Relaxed crystal structures

Nd5Te7 (C2/m), relaxed in r2SCAN+rVV10:
{"group": "C2/m", "cell": {"a": 14.679, "b": 4.347, "c": 13.432, "beta": 104.48}, "sites": [["Nd", "2a", 0, 0, 0], ["Nd", "4i", 0.1149, 0, 0.4236], ["Nd", "4i", 0.2999, 0, 0.1886], ["Te", "2d", 0, 0.5, 0.5], ["Te", "4i", 0.0377, 0, 0.7834], ["Te", "4i", 0.2581, 0, 0.651], ["Te", "4i", 0.339, 0, 0.9511]]}

TlSnTe2 (P-3m1), relaxed in r2SCAN+rVV10:
{"group": "P-3m1", "cell": {"a": 4.275, "c": 8.253}, "sites": [["Tl", "1a", 0, 0, 0], ["Sn", "1b", 0, 0, 0.5], ["Te", "2d", "1/3", "2/3", 0.2826]]}
